Relaxed structures from a DFT study of F on O's site next to Li on Zn's site in InGaZnO4 (P2/m)

They can include metastable forms and reference structures, such as a clean host or a free molecule. Learned potentials proposed many of the starting structures, and made any amorphous part.

A periodic cell (FGa24In24LiO95Zn23), relaxed in DD-r2SCAN (24.7% exact exchange):
168
Lattice="-9.4467 3.2725 -8.5453 -1.9887 -9.8174 8.5453 -7.7065 6.545 8.5453" pbc="T T T"
O -11.382 4.911 -5.392
O -8.551 3.275 -5.275
In -10.445 -0.003 -4.334
In -7.587 1.632 -4.295
In -10.443 3.264 -4.294
O -6.619 0.005 -3.277
O -12.323 3.269 -3.274
O -9.501 -1.627 -3.165
O -9.501 1.629 -3.17
Zn -12.369 0.002 -1.317
Zn -6.652 0.007 -1.306
Ga -9.501 1.634 -1.253
Zn -12.368 3.272 -1.303
Zn -6.654 3.268 -1.31
Zn -12.378 6.543 -1.293
Ga -9.496 -1.635 -1.24
Ga -3.78 1.627 -1.221
Ga -9.501 4.904 -1.235
Ga -15.236 8.155 -1.222
O -10.399 -3.27 -1.033
O -10.399 0.005 -1.013
O -4.692 -0.007 -1.036
O -10.396 3.267 -1.016
O -7.666 -1.623 -0.916
O -13.382 1.638 -0.913
O -7.678 1.641 -0.902
O -13.39 4.899 -0.922
O -9.488 -4.912 0.915
O -9.485 -1.645 0.924
O -3.791 -1.638 0.935
O -3.764 1.625 0.914
O -15.196 4.896 0.939
O -15.203 8.19 0.929
O -12.471 -3.273 1.026
O -6.757 -3.266 1.032
O -12.475 0 1.031
O -1.028 0.005 1.036
O -9.492 1.635 0.97
O -9.492 4.909 0.961
O -12.477 6.546 1.02
O -6.764 0.015 1.067
O -12.454 3.272 1.052
O -6.752 3.269 1.072
Ga -7.656 -4.906 1.22
Ga -13.371 -1.636 1.224
Ga -7.658 -1.631 1.234
Ga -1.939 -1.646 1.171
Ga -13.369 1.637 1.23
Ga -7.666 1.643 1.24
Ga -13.371 4.906 1.229
Zn -10.505 -6.547 1.295
Zn -10.503 -3.277 1.297
Zn -4.79 -3.272 1.308
Zn -10.51 -0.014 1.278
Zn -4.789 -0.003 1.308
Zn -10.498 3.27 1.318
Zn -16.233 6.542 1.25
O -1.948 -1.625 3.138
O -7.656 -4.907 3.153
O -13.372 -1.639 3.157
O -7.659 -1.63 3.169
O -13.36 1.641 3.165
O -7.682 1.678 3.211
O -13.352 4.906 3.164
O -7.682 4.863 3.206
O -13.371 8.187 3.152
O -10.543 -3.283 3.273
O -4.833 -3.271 3.283
O -10.561 -0.042 3.26
O -4.834 0.01 3.285
O -16.257 3.267 3.279
O -10.481 3.272 3.33
O -4.779 3.271 3.253
O -16.247 6.542 3.254
O -10.562 6.586 3.256
In -9.603 1.573 4.235
In -6.645 3.27 4.233
In -9.605 4.97 4.234
In -6.715 -6.541 4.272
In -9.571 -4.917 4.267
In -3.848 -4.905 4.265
In -12.429 -3.279 4.273
In -6.712 -3.274 4.28
In -9.574 -1.656 4.279
In -15.277 -1.634 4.277
In -3.848 -1.636 4.26
In -12.437 -0.01 4.281
In -6.711 -0.004 4.297
In -15.289 1.64 4.277
In -3.838 1.631 4.277
In -12.426 3.274 4.295
In -15.29 4.912 4.261
In -12.442 6.558 4.277
O -8.604 -6.551 5.269
O -2.882 -6.542 5.273
O -14.314 -3.274 5.277
O -8.602 -3.285 5.276
O -2.872 -3.27 5.26
O -14.321 0.004 5.273
O -8.614 0.009 5.269
O -14.32 3.279 5.272
O -5.774 -8.177 5.394
O -11.488 -4.917 5.39
O -5.773 -4.911 5.395
O -11.486 -1.646 5.394
O -5.767 -1.638 5.396
O -17.207 1.638 5.388
O -11.464 1.631 5.377
O -5.777 1.655 5.378
F -8.597 3.271 5.356
O -11.466 4.918 5.378
Zn -2.921 -6.549 7.245
Zn -8.642 -3.279 7.249
Zn -14.354 3.28 7.249
Ga -5.77 -4.907 7.321
Ga -11.481 -1.632 7.327
Ga -5.771 -1.63 7.327
Zn -14.357 0.002 7.253
Zn -8.649 0.03 7.258
Ga -17.208 1.631 7.32
Ga -11.463 1.642 7.327
Ga -5.786 1.659 7.327
Ga -11.467 4.903 7.327
Zn -8.65 6.504 7.254
O -6.679 -6.547 7.529
O -12.387 -3.278 7.528
O -6.677 -3.27 7.524
O -18.108 -0.007 7.494
O -12.387 0.004 7.5
O -6.672 0.006 7.504
O -12.388 3.272 7.489
Li -8.646 3.269 7.452
O -6.673 3.269 7.527
O -3.934 -8.188 7.615
O -9.662 -4.919 7.645
O -3.937 -4.907 7.621
O -15.383 -1.633 7.614
O -9.646 -1.643 7.626
O -15.374 1.643 7.623
O -9.657 1.636 7.651
O -9.662 4.9 7.65
O -5.754 -4.903 9.463
O -11.472 -1.627 9.46
O -5.755 -1.636 9.472
O -11.494 1.641 9.476
O -8.751 -3.29 9.609
O -14.458 0.002 9.569
O -8.736 -0.015 9.59
O -8.743 3.269 9.623
Ga -9.644 1.64 9.719
Ga -3.92 -8.187 9.765
Zn -6.759 -6.549 9.821
Ga -9.652 -4.919 9.784
Zn -12.5 -3.257 9.823
Ga -15.366 -1.632 9.765
Ga -9.642 -1.639 9.778
Zn -12.492 0.007 9.849
Zn -6.776 0.001 9.849
Zn -6.774 -3.272 9.851
O -9.651 -1.651 11.712
O -9.654 1.62 11.687
O -6.817 -3.277 11.827
O -12.536 0.005 11.823
In -8.701 -3.27 12.837
In -11.564 -1.62 12.829
In -8.704 0.005 12.808
O -10.604 -3.289 13.812
O -7.769 -4.93 13.918

A periodic cell (FGa24In24LiO95Zn23), relaxed in r2SCAN:
168
Lattice="-9.5138 3.2959 -8.5977 -2.0024 -9.8877 8.5977 -7.7605 6.5918 8.5977" pbc="T T T"
O -11.462 4.946 -5.428
O -8.612 3.298 -5.313
In -10.519 -0.003 -4.358
In -7.64 1.644 -4.319
In -10.517 3.287 -4.318
O -6.666 0.005 -3.29
O -12.411 3.293 -3.287
O -9.567 -1.639 -3.18
O -9.567 1.64 -3.185
Zn -12.458 0.003 -1.32
Zn -6.699 0.007 -1.311
Ga -9.569 1.646 -1.254
Zn -12.456 3.296 -1.308
Zn -6.701 3.292 -1.316
Zn -12.466 6.59 -1.299
Ga -9.564 -1.648 -1.242
Ga -3.808 1.638 -1.225
Ga -9.569 4.94 -1.237
Ga -15.344 8.212 -1.226
O -10.477 -3.295 -1.034
O -10.478 0.004 -1.014
O -4.731 -0.007 -1.036
O -10.475 3.291 -1.017
O -7.716 -1.635 -0.918
O -13.475 1.651 -0.916
O -7.728 1.653 -0.906
O -13.481 4.934 -0.924
O -9.558 -4.948 0.918
O -9.554 -1.657 0.926
O -3.82 -1.65 0.938
O -3.793 1.636 0.917
O -15.307 4.932 0.941
O -15.314 8.247 0.932
O -12.553 -3.296 1.027
O -6.798 -3.289 1.033
O -12.558 0 1.032
O -1.03 0.003 1.038
O -9.562 1.646 0.969
O -9.562 4.944 0.962
O -12.56 6.593 1.022
O -6.806 0.016 1.068
O -12.536 3.295 1.053
O -6.795 3.293 1.074
Ga -7.708 -4.941 1.224
Ga -1.952 -1.659 1.177
Ga -13.464 -1.648 1.227
Ga -7.711 -1.643 1.237
Ga -13.463 1.649 1.233
Ga -7.719 1.655 1.242
Ga -13.464 4.941 1.232
Zn -10.579 -6.595 1.3
Zn -10.576 -3.301 1.302
Zn -4.823 -3.296 1.313
Zn -10.583 -0.015 1.282
Zn -4.822 -0.004 1.312
Zn -10.571 3.293 1.321
Zn -16.348 6.589 1.257
O -7.711 -4.942 3.169
O -13.466 -1.651 3.173
O -7.713 -1.642 3.185
O -1.962 -1.636 3.156
O -13.456 1.652 3.181
O -7.736 1.689 3.226
O -13.448 4.941 3.18
O -7.737 4.899 3.222
O -13.466 8.246 3.169
O -10.617 -3.306 3.286
O -4.866 -3.295 3.296
O -10.635 -0.042 3.271
O -4.867 0.009 3.298
O -16.372 3.291 3.292
O -10.555 3.296 3.342
O -4.812 3.294 3.265
O -16.362 6.588 3.268
O -10.636 6.633 3.269
In -6.762 -6.588 4.297
In -9.639 -4.951 4.293
In -3.876 -4.94 4.293
In -12.516 -3.302 4.299
In -6.759 -3.298 4.306
In -9.641 -1.667 4.305
In -15.385 -1.645 4.302
In -3.876 -1.648 4.288
In -12.525 -0.01 4.306
In -6.758 -0.003 4.323
In -9.671 1.585 4.262
In -3.865 1.642 4.303
In -15.397 1.651 4.302
In -12.514 3.297 4.321
In -6.693 3.294 4.258
In -15.398 4.946 4.288
In -9.673 5.005 4.26
In -12.529 6.604 4.302
O -8.665 -6.598 5.308
O -2.902 -6.589 5.313
O -14.416 -3.297 5.316
O -8.663 -3.308 5.315
O -2.893 -3.293 5.3
O -14.422 0.004 5.312
O -8.675 0.009 5.309
O -14.421 3.302 5.312
O -5.814 -8.236 5.431
O -11.568 -4.952 5.426
O -5.813 -4.946 5.432
O -11.566 -1.658 5.43
O -5.807 -1.649 5.432
O -17.328 1.649 5.425
O -11.545 1.642 5.413
O -5.817 1.667 5.414
F -8.658 3.294 5.398
O -11.547 4.953 5.414
Zn -2.942 -6.596 7.294
Zn -8.704 -3.302 7.296
Zn -14.458 0.002 7.3
Zn -8.712 0.031 7.306
Zn -14.454 3.303 7.297
Zn -8.713 6.55 7.302
Ga -5.812 -4.941 7.371
Ga -11.563 -1.643 7.375
Ga -5.813 -1.64 7.376
Ga -17.33 1.641 7.369
Ga -11.543 1.653 7.377
Ga -5.827 1.673 7.376
Ga -11.548 4.939 7.376
O -18.242 -0.009 7.544
O -12.48 3.295 7.539
Li -8.705 3.292 7.491
O -6.731 -6.594 7.581
O -12.479 -3.301 7.58
O -6.73 -3.292 7.576
O -12.48 0.004 7.551
O -6.725 0.008 7.554
O -6.727 3.293 7.576
O -3.959 -8.247 7.665
O -9.726 -4.954 7.694
O -3.961 -4.942 7.67
O -9.711 -1.654 7.676
O -15.488 -1.644 7.663
O -9.722 1.65 7.698
O -15.479 1.655 7.672
O -9.727 4.933 7.697
O -5.797 -4.938 9.518
O -11.556 -1.638 9.516
O -5.799 -1.647 9.527
O -11.577 1.653 9.532
O -14.554 0.002 9.623
O -8.792 -0.014 9.644
O -8.807 -3.314 9.663
O -8.799 3.293 9.678
Ga -3.946 -8.246 9.821
Ga -9.719 -4.955 9.839
Ga -9.709 -1.651 9.834
Ga -15.473 -1.644 9.821
Ga -9.711 1.652 9.778
Zn -6.806 -6.596 9.878
Zn -12.587 -3.28 9.88
Zn -6.822 -3.294 9.908
Zn -12.579 0.007 9.907
Zn -6.823 0.002 9.907
O -9.719 -1.662 11.781
O -9.722 1.631 11.757
O -6.864 -3.3 11.892
O -12.623 0.005 11.889
In -8.762 -3.294 12.915
In -11.645 -1.632 12.907
In -8.765 0.005 12.888
O -10.678 -3.313 13.904
O -7.823 -4.966 14.006

A periodic cell (FGa24In24LiO95Zn23, charge +2, net moment 2 μB), relaxed in HSEsol:
168
Lattice="-9.4319 3.2695 -8.5301 -1.9852 -9.8084 8.5301 -7.6937 6.5389 8.5301" pbc="T T T"
O -11.356 4.9 -5.392
O -8.525 3.252 -5.288
In -7.572 1.641 -4.259
In -10.419 3.256 -4.319
In -10.424 0.02 -4.18
O -6.611 0.008 -3.272
O -12.296 3.25 -3.297
O -9.468 -1.627 -3.122
O -9.474 1.656 -3.14
Zn -12.355 0.003 -1.269
Zn -6.638 0.013 -1.301
Zn -12.321 3.241 -1.335
Zn -6.638 3.27 -1.322
Zn -12.343 6.534 -1.301
Ga -9.477 -1.628 -1.19
Ga -9.479 1.644 -1.212
Ga -3.78 1.628 -1.235
Ga -9.483 4.9 -1.238
Ga -15.156 8.255 -1.247
O -10.389 -3.262 -1.041
O -10.384 0.013 -1.017
O -4.687 -0.003 -1.047
O -10.384 3.271 -0.997
O -7.639 -1.616 -0.9
O -13.362 1.647 -0.893
O -7.648 1.648 -0.889
O -13.329 4.87 -0.926
O -15.209 4.945 0.836
O -15.221 8.117 0.83
O -9.476 -4.916 0.903
O -9.469 -1.649 0.911
O -3.782 -1.643 0.925
O -3.764 1.617 0.91
O -9.482 4.915 0.948
O -12.445 -3.278 1.008
O -6.724 -3.268 1.036
O -12.454 -0.004 1.02
O -1.022 -0.015 1.027
O -9.478 1.633 0.957
O -12.458 6.542 0.988
O -6.74 0.014 1.065
O -12.441 3.275 1.07
O -6.736 3.274 1.097
Ga -7.641 -4.898 1.215
Ga -1.935 -1.658 1.151
Ga -13.351 -1.644 1.217
Ga -7.632 -1.632 1.226
Ga -13.353 1.637 1.218
Ga -7.643 1.642 1.216
Ga -13.349 4.908 1.206
Zn -10.493 -6.547 1.279
Zn -10.488 -3.28 1.301
Zn -4.763 -3.28 1.288
Zn -10.492 -0.016 1.271
Zn -4.777 -0.004 1.299
Zn -10.483 3.277 1.294
Zn -16.231 6.531 1.365
O -7.649 -4.899 3.142
O -13.348 -1.65 3.147
O -1.914 -1.683 3.111
O -13.374 4.918 3.132
O -13.383 8.179 3.116
O -7.651 -1.625 3.163
O -10.542 -0.047 3.244
O -13.342 1.634 3.153
O -7.668 1.665 3.195
O -4.762 3.263 3.243
O -7.677 4.875 3.192
O -10.557 6.593 3.233
O -10.528 -3.282 3.265
O -4.802 -3.299 3.257
O -4.829 0.016 3.281
O -16.256 3.287 3.258
O -10.461 3.277 3.31
O -16.256 6.536 3.282
In -6.706 -6.532 4.231
In -3.84 -1.643 4.221
In -12.422 -0.019 4.246
In -15.266 1.636 4.242
In -9.588 1.575 4.179
In -12.416 3.282 4.238
In -6.641 3.271 4.151
In -9.598 4.98 4.208
In -9.556 -4.912 4.253
In -12.405 -3.282 4.267
In -6.702 -3.273 4.25
In -9.562 -1.657 4.265
In -15.245 -1.64 4.257
In -6.704 -0.008 4.276
In -3.818 1.627 4.252
In -15.271 4.904 4.281
In -12.431 6.56 4.253
In -3.871 -4.897 4.354
O -14.296 3.267 5.247
O -8.583 -6.538 5.251
O -2.891 -6.55 5.286
O -14.295 -3.277 5.266
O -8.588 -3.274 5.261
O -2.893 -3.245 5.292
O -14.3 0.002 5.251
O -8.609 0.029 5.262
O -11.452 1.637 5.347
O -11.461 4.91 5.346
O -5.771 -8.157 5.357
O -11.466 -4.923 5.371
O -5.786 -4.907 5.389
O -11.468 -1.633 5.383
O -5.753 -1.643 5.369
O -17.164 1.62 5.38
O -5.791 1.676 5.387
F -8.557 3.274 5.356
Zn -8.628 -3.29 7.222
Zn -8.601 -0.055 7.228
Zn -14.338 0.022 7.216
Zn -14.353 3.289 7.218
Zn -8.652 6.514 7.214
Zn -2.925 -6.55 7.26
Ga -5.772 -4.912 7.32
Ga -5.752 -1.668 7.296
Ga -11.469 -1.633 7.307
Ga -5.709 1.549 7.292
Ga -11.551 1.649 7.264
Ga -17.178 1.653 7.318
O -9.653 1.652 7.321
Ga -11.46 4.912 7.293
Li -8.674 3.335 7.374
O -6.624 3.264 7.412
O -6.677 -6.549 7.522
O -12.366 -3.274 7.508
O -6.677 -3.275 7.519
O -18.096 0.021 7.48
O -12.387 0.008 7.501
O -6.66 -0.035 7.488
O -12.395 3.283 7.485
O -3.935 -8.19 7.606
O -9.638 -4.917 7.638
O -3.937 -4.906 7.603
O -15.33 -1.618 7.599
O -9.63 -1.65 7.622
O -15.342 1.649 7.613
O -9.651 4.902 7.623
O -11.335 1.647 9.342
O -5.751 -4.9 9.444
O -11.46 -1.61 9.428
O -5.762 -1.626 9.466
O -8.746 0.059 9.48
O -8.719 3.191 9.464
O -8.735 -3.269 9.595
O -14.429 0.003 9.55
Ga -3.916 -8.189 9.733
Ga -9.636 -4.905 9.746
Ga -15.342 -1.635 9.727
Ga -9.63 -1.624 9.747
Zn -6.745 -6.549 9.791
Zn -6.766 -3.272 9.831
Zn -12.478 -3.248 9.791
Zn -12.458 0.027 9.809
Zn -6.768 0.007 9.828
Ga -9.598 1.638 9.966
O -9.622 -1.599 11.674
O -6.815 -3.289 11.809
O -12.496 0.047 11.775
O -9.626 1.638 11.791
In -8.698 -3.258 12.786
In -11.551 -1.603 12.777
In -8.678 -0.008 12.878
O -10.589 -3.271 13.765
O -7.782 -4.949 13.907

A periodic cell (FGa24In24LiO95Zn23, charge +1, net moment 1 μB), relaxed in HSEsol:
168
Lattice="-9.4319 3.2695 -8.5301 -1.9852 -9.8084 8.5301 -7.6937 6.5389 8.5301" pbc="T T T"
O -11.36 4.903 -5.382
O -8.528 3.252 -5.28
In -10.437 0 -4.28
In -10.422 3.258 -4.295
In -7.575 1.638 -4.246
O -6.605 0.007 -3.261
O -12.304 3.262 -3.276
O -9.488 -1.628 -3.154
O -9.485 1.634 -3.154
Zn -12.353 -0.003 -1.306
Zn -6.64 0.009 -1.29
Zn -12.324 3.241 -1.312
Zn -6.641 3.27 -1.311
Zn -12.341 6.535 -1.296
Ga -9.484 -1.627 -1.222
Ga -9.485 1.634 -1.228
Ga -3.779 1.628 -1.225
Ga -9.483 4.897 -1.234
Ga -15.152 8.256 -1.236
O -10.394 -3.256 -1.027
O -10.39 0.008 -1.015
O -4.689 -0.002 -1.031
O -10.38 3.265 -1.007
O -7.65 -1.619 -0.914
O -13.358 1.635 -0.9
O -7.655 1.646 -0.893
O -13.331 4.874 -0.918
O -15.201 4.945 0.849
O -15.211 8.131 0.836
O -9.478 -4.912 0.909
O -9.473 -1.641 0.915
O -3.783 -1.632 0.937
O -3.761 1.623 0.913
O -12.445 -3.27 1.024
O -6.741 -3.262 1.025
O -12.45 -0.002 1.031
O -1.018 0.007 1.022
O -9.482 1.632 0.956
O -9.484 4.904 0.956
O -12.458 6.54 1.002
O -6.746 0.014 1.065
O -12.438 3.27 1.063
O -6.738 3.267 1.097
Ga -7.644 -4.897 1.217
Ga -13.348 -1.637 1.221
Ga -7.645 -1.63 1.233
Ga -1.933 -1.638 1.166
Ga -13.347 1.631 1.231
Ga -7.653 1.64 1.23
Ga -13.346 4.905 1.222
Zn -10.491 -6.54 1.287
Zn -10.487 -3.273 1.294
Zn -4.782 -3.265 1.304
Zn -10.493 -0.015 1.284
Zn -4.779 0.001 1.31
Zn -10.481 3.268 1.319
Zn -16.22 6.538 1.363
O -7.646 -4.9 3.146
O -1.933 -1.637 3.127
O -13.363 4.906 3.145
O -13.383 8.177 3.128
O -13.349 -1.641 3.156
O -7.649 -1.63 3.166
O -13.342 1.636 3.164
O -7.676 1.667 3.206
O -4.767 3.267 3.249
O -7.677 4.872 3.201
O -10.554 6.584 3.244
O -10.525 -3.281 3.264
O -4.827 -3.263 3.273
O -10.541 -0.042 3.258
O -4.836 0.026 3.29
O -16.22 3.283 3.26
O -10.457 3.27 3.329
O -16.222 6.536 3.282
In -9.555 -4.912 4.25
In -3.846 -4.897 4.25
In -3.844 -1.634 4.244
In -9.592 1.57 4.238
In -6.645 3.269 4.164
In -9.597 4.972 4.226
In -6.706 -6.533 4.251
In -12.404 -3.278 4.264
In -6.703 -3.273 4.273
In -9.56 -1.657 4.273
In -15.244 -1.635 4.264
In -12.417 -0.012 4.274
In -6.71 -0.009 4.288
In -15.266 1.639 4.262
In -3.823 1.631 4.264
In -12.409 3.27 4.279
In -15.266 4.901 4.298
In -12.43 6.555 4.259
O -8.587 -6.537 5.26
O -2.876 -6.529 5.252
O -14.295 -3.274 5.27
O -8.59 -3.283 5.267
O -2.881 -3.264 5.258
O -14.304 0.002 5.262
O -8.6 0.009 5.267
O -14.294 3.268 5.268
O -5.774 -8.167 5.372
O -11.464 -4.921 5.374
O -5.763 -4.909 5.38
O -11.468 -1.645 5.385
O -5.755 -1.634 5.385
O -17.178 1.646 5.367
O -11.449 1.632 5.368
O -5.792 1.682 5.397
F -8.554 3.272 5.371
O -11.46 4.916 5.358
Zn -2.921 -6.537 7.221
Zn -8.63 -3.28 7.232
Zn -14.314 0.027 7.233
Zn -8.647 0.02 7.245
Zn -14.328 3.282 7.243
Zn -8.653 6.513 7.234
Ga -5.761 -4.91 7.305
Ga -5.759 -1.66 7.313
Ga -11.462 -1.631 7.316
Ga -5.715 1.55 7.306
Ga -11.448 1.644 7.316
Ga -17.178 1.663 7.299
Ga -11.46 4.907 7.309
Li -8.724 3.271 7.427
O -6.626 3.267 7.433
O -6.675 -6.543 7.522
O -12.365 -3.278 7.514
O -6.674 -3.28 7.514
O -18.089 0.028 7.475
O -12.366 0.008 7.493
O -6.669 -0.028 7.499
O -12.37 3.275 7.481
O -3.93 -8.171 7.599
O -9.64 -4.918 7.643
O -3.93 -4.904 7.614
O -15.323 -1.618 7.6
O -9.626 -1.646 7.621
O -15.347 1.646 7.611
O -9.639 1.632 7.636
O -9.653 4.906 7.631
O -5.749 -4.899 9.45
O -11.46 -1.623 9.436
O -5.752 -1.635 9.462
O -11.473 1.646 9.454
O -8.688 3.272 9.545
O -8.73 -3.285 9.595
O -14.441 0 9.55
O -8.714 -0.01 9.567
Ga -3.913 -8.174 9.742
Ga -15.34 -1.635 9.738
Ga -9.623 1.64 9.699
Zn -6.745 -6.543 9.796
Ga -9.638 -4.911 9.755
Zn -12.475 -3.254 9.802
Zn -6.765 -3.274 9.839
Ga -9.627 -1.638 9.752
Zn -12.472 0.011 9.824
Zn -6.766 0 9.827
O -9.639 -1.641 11.686
O -9.627 1.642 11.657
O -6.815 -3.287 11.817
O -12.519 0.009 11.791
In -8.697 -3.257 12.807
In -11.551 -1.611 12.798
In -8.69 0.013 12.769
O -10.591 -3.279 13.785
O -7.78 -4.949 13.916

A periodic cell (FGa24In24LiO95Zn23), relaxed in HSEsol:
168
Lattice="-9.4319 3.2695 -8.5301 -1.9852 -9.8084 8.5301 -7.6937 6.5389 8.5301" pbc="T T T"
O -11.364 4.907 -5.38
O -8.537 3.272 -5.265
In -10.428 -0.003 -4.325
In -7.575 1.631 -4.286
In -10.426 3.261 -4.285
O -6.609 0.005 -3.271
O -12.305 3.266 -3.267
O -9.485 -1.626 -3.16
O -9.485 1.627 -3.164
Zn -12.35 0.002 -1.314
Zn -6.642 0.007 -1.304
Zn -12.349 3.269 -1.301
Zn -6.644 3.266 -1.309
Zn -12.359 6.537 -1.291
Ga -9.482 -1.634 -1.235
Ga -9.487 1.633 -1.245
Ga -3.775 1.625 -1.217
Ga -9.486 4.9 -1.229
Ga -15.212 8.147 -1.218
O -10.387 -3.268 -1.03
O -10.387 0.004 -1.01
O -4.689 -0.007 -1.033
O -10.384 3.265 -1.013
O -7.649 -1.622 -0.909
O -13.357 1.637 -0.907
O -7.66 1.64 -0.897
O -13.363 4.894 -0.916
O -9.477 -4.908 0.909
O -9.473 -1.644 0.917
O -3.789 -1.637 0.929
O -3.762 1.623 0.908
O -15.176 4.891 0.933
O -15.183 8.183 0.924
O -12.446 -3.27 1.023
O -6.741 -3.263 1.029
O -12.45 0 1.028
O -1.021 0.004 1.034
O -9.48 1.633 0.96
O -12.429 3.268 1.05
O -9.481 4.904 0.953
O -12.453 6.54 1.018
O -6.748 0.015 1.064
O -6.736 3.266 1.07
Ga -7.642 -4.902 1.216
Ga -13.348 -1.635 1.22
Ga -7.644 -1.63 1.229
Ga -1.936 -1.645 1.169
Ga -13.347 1.636 1.226
Ga -7.652 1.641 1.235
Ga -13.348 4.901 1.225
Zn -16.206 6.536 1.248
Zn -10.488 -6.541 1.294
Zn -10.485 -3.274 1.295
Zn -4.782 -3.269 1.307
Zn -10.492 -0.015 1.274
Zn -4.78 -0.003 1.306
Zn -10.48 3.267 1.315
O -7.645 -4.902 3.149
O -1.945 -1.623 3.135
O -13.351 8.18 3.148
O -13.351 -1.638 3.153
O -7.647 -1.629 3.165
O -13.34 1.639 3.16
O -7.67 1.676 3.205
O -4.769 3.268 3.245
O -13.332 4.901 3.159
O -7.671 4.859 3.201
O -16.221 6.535 3.247
O -10.544 6.58 3.248
O -10.525 -3.28 3.267
O -4.824 -3.268 3.277
O -10.543 -0.042 3.251
O -4.825 0.009 3.278
O -16.23 3.264 3.272
O -10.463 3.269 3.322
In -9.588 1.571 4.227
In -6.634 3.267 4.223
In -9.59 4.966 4.225
In -6.704 -6.535 4.264
In -9.556 -4.912 4.26
In -3.842 -4.901 4.258
In -12.409 -3.276 4.265
In -6.701 -3.271 4.272
In -9.558 -1.654 4.271
In -15.252 -1.632 4.269
In -3.842 -1.635 4.253
In -12.417 -0.01 4.272
In -6.7 -0.004 4.29
In -15.265 1.638 4.269
In -3.832 1.629 4.269
In -12.406 3.271 4.288
In -15.266 4.907 4.254
In -12.422 6.552 4.269
O -8.591 -6.545 5.261
O -2.878 -6.536 5.264
O -14.292 -3.27 5.269
O -8.589 -3.281 5.268
O -2.868 -3.267 5.252
O -14.298 0.004 5.265
O -8.601 0.009 5.26
O -14.298 3.276 5.264
F -8.582 3.268 5.349
O -5.764 -8.17 5.383
O -11.468 -4.912 5.38
O -5.762 -4.906 5.384
O -11.466 -1.644 5.383
O -5.756 -1.636 5.385
O -17.179 1.636 5.377
O -11.445 1.629 5.366
O -5.767 1.654 5.367
O -11.447 4.913 5.367
Zn -2.917 -6.543 7.232
Zn -8.629 -3.275 7.236
Zn -14.334 0.002 7.239
Zn -8.637 0.03 7.245
Zn -14.331 3.277 7.236
Zn -8.637 6.499 7.241
Ga -5.762 -4.902 7.31
Ga -11.464 -1.63 7.315
Ga -5.763 -1.628 7.316
Ga -17.181 1.629 7.309
Ga -11.445 1.639 7.316
Ga -5.777 1.658 7.316
Ga -11.45 4.899 7.316
Li -8.63 3.266 7.44
O -6.672 -6.541 7.517
O -12.371 -3.274 7.516
O -6.671 -3.266 7.512
O -18.084 -0.008 7.48
O -12.372 0.004 7.488
O -6.666 0.007 7.49
O -12.372 3.269 7.475
O -6.666 3.266 7.515
O -3.923 -8.181 7.606
O -9.641 -4.914 7.636
O -3.926 -4.902 7.612
O -15.353 -1.631 7.605
O -9.626 -1.641 7.618
O -15.345 1.641 7.614
O -9.639 1.634 7.641
O -9.643 4.897 7.64
O -5.749 -4.899 9.442
O -11.458 -1.625 9.44
O -5.75 -1.634 9.451
O -11.48 1.64 9.455
O -8.731 -3.287 9.591
O -14.43 0.002 9.551
O -8.716 -0.014 9.573
O -8.724 3.266 9.606
Ga -3.912 -8.179 9.746
Ga -15.34 -1.631 9.746
Ga -9.628 1.638 9.702
Zn -6.747 -6.543 9.803
Ga -9.635 -4.915 9.764
Zn -12.479 -3.254 9.806
Zn -6.763 -3.269 9.834
Ga -9.625 -1.638 9.759
Zn -12.471 0.007 9.832
Zn -6.764 0.001 9.832
O -9.636 -1.649 11.692
O -9.639 1.619 11.668
O -6.805 -3.274 11.805
O -12.514 0.005 11.802
In -8.686 -3.267 12.814
In -11.545 -1.619 12.806
In -8.689 0.005 12.786
O -10.587 -3.286 13.788
O -7.755 -4.926 13.892
